Relaxed structures: Pbca HfO2(010) on P3221 SiO2(10-10)

1 cell of HfO2(010) on 1 of SiO2(10-10), with [100] along [1-210]; the film is strained by +3.2% and −3.2% in the plane and −0.3% along its normal. The learned potential PET-MAD placed the film on the substrate, for up to three pairs of terminations. DFT then relaxed up to 6 Å on each side of the interface, with the rest of the substrate held and the rest of the film rigid, and the same atoms of each slab alone.

The strained slab of Pbca HfO2(010) alone (16 Hf and 32 O atoms), relaxed in r2SCAN+rVV10:
48
Lattice="4.874 0 0 0 5.3827 0 0 0 33.6" pbc="T T F"
O 3.85 0.078 7.298
O 1.413 4.263 7.298
Hf 0.681 0.473 8.233
Hf 3.118 3.867 8.234
O 1.934 2.036 9.053
O 4.371 2.305 9.053
O 2.007 4.868 9.663
O 4.444 4.855 9.663
Hf 3.196 1.062 10.483
Hf 0.759 3.279 10.483
O 0.21 1.486 11.402
O 2.647 2.854 11.402
O 2.659 0.181 12.26
O 0.222 4.16 12.261
Hf 0.766 0.625 13.173
Hf 3.203 3.715 13.173
O 4.383 2.103 14.073
O 1.946 2.237 14.074
O 1.969 4.799 14.558
O 4.406 4.924 14.557
Hf 3.149 1.022 15.459
Hf 0.712 3.318 15.459
O 1.266 1.482 16.375
O 3.701 2.859 16.373
O 3.703 0.168 17.227
O 1.266 4.173 17.226
Hf 0.713 0.626 18.143
Hf 3.15 3.715 18.141
O 1.971 2.106 19.043
O 4.406 2.235 19.043
O 4.384 4.795 19.527
O 1.946 4.928 19.526
Hf 3.203 1.022 20.428
Hf 0.767 3.318 20.428
O 0.213 1.473 21.347
O 2.651 2.868 21.348
O 2.639 0.158 22.201
O 0.203 4.183 22.202
Hf 0.757 0.583 23.121
Hf 3.195 3.757 23.123
O 2.006 2.174 23.948
O 4.442 2.166 23.947
O 1.929 4.729 24.561
O 4.365 4.994 24.558
Hf 3.106 1.173 25.368
Hf 0.668 3.166 25.37
O 1.423 1.591 26.331
O 3.858 2.753 26.327

The interface (16 Hf, 62 O and 15 Si atoms), relaxed in r2SCAN+rVV10:
93
Lattice="4.874 0 0 0 5.3827 0 0 0 53.76" pbc="T T F"
O 0.984 3.945 6.63
O 2.753 0.761 6.868
Si 1.468 5.165 7.419
Si 3.839 1.584 7.637
O 0.406 1.032 7.725
O 3.558 2.802 8.581
O 1.97 4.863 8.983
Si 2.636 3.586 9.678
O 1.626 2.469 10.253
O 3.572 4.16 10.865
O 4.532 1.18 11.388
Si 1.129 1.802 11.633
Si 3.569 0 11.933
O 2.092 0.604 12.159
O 1.107 2.984 12.728
O 4.112 4.779 13.326
Si 0.173 3.588 13.894
O 4.112 2.398 14.462
O 1.107 4.193 15.06
O 2.092 1.19 15.629
Si 3.569 1.794 15.854
Si 1.132 0 16.155
O 4.529 0.604 16.381
O 3.544 2.984 16.949
O 1.675 4.779 17.547
Si 2.61 3.588 18.115
O 1.675 2.398 18.683
O 3.544 4.193 19.281
O 4.529 1.19 19.85
Si 1.132 1.794 20.075
Si 3.569 0 20.376
O 2.092 0.604 20.602
O 1.107 2.984 21.17
O 4.134 4.785 21.759
Si 0.393 3.802 22.361
O 1.518 4.686 23.091
O 4.584 2.817 23.438
O 2.571 1.424 24.272
Si 1.621 0.134 24.463
Si 4.063 1.912 24.656
O 0.14 0.629 24.876
O 2.234 4.538 25.563
O 4.023 2.716 26.068
Si 2.94 3.735 26.746
O 1.913 2.866 27.636
O 3.78 4.675 27.792
O 1.302 0.222 27.99
Hf 0.621 3.982 28.916
Hf 2.835 0.907 28.961
O 4.173 2.4 29.731
O 1.718 2.471 30.049
O 4.192 5.17 30.284
O 1.782 5.063 30.371
Hf 0.515 1.25 31.265
Hf 3.022 3.55 31.282
O 2.469 1.683 32.211
O 4.861 3.07 32.185
O 0.012 0.371 33.04
O 2.438 4.375 33.046
Hf 2.991 0.834 33.966
Hf 0.554 3.924 33.966
O 1.734 2.312 34.867
O 4.171 2.445 34.868
O 4.194 5.008 35.351
O 1.757 5.133 35.35
Hf 0.5 1.23 36.252
Hf 2.937 3.527 36.252
O 3.491 1.69 37.168
O 1.052 3.068 37.166
O 1.054 0.377 38.02
O 3.491 4.382 38.019
Hf 2.937 0.835 38.936
Hf 0.501 3.924 38.934
O 4.195 2.314 39.836
O 1.757 2.444 39.836
O 1.735 5.004 40.321
O 4.171 5.136 40.319
Hf 0.554 1.23 41.221
Hf 2.993 3.527 41.221
O 2.438 1.682 42.141
O 0.002 3.077 42.142
O 4.864 0.367 42.994
O 2.428 4.392 42.995
Hf 2.982 0.792 43.914
Hf 0.546 3.966 43.916
O 1.793 2.375 44.74
O 4.231 2.382 44.741
O 4.154 4.938 45.355
O 1.716 5.202 45.351
Hf 0.457 1.382 46.161
Hf 2.893 3.374 46.163
O 3.648 1.799 47.124
O 1.208 2.962 47.121
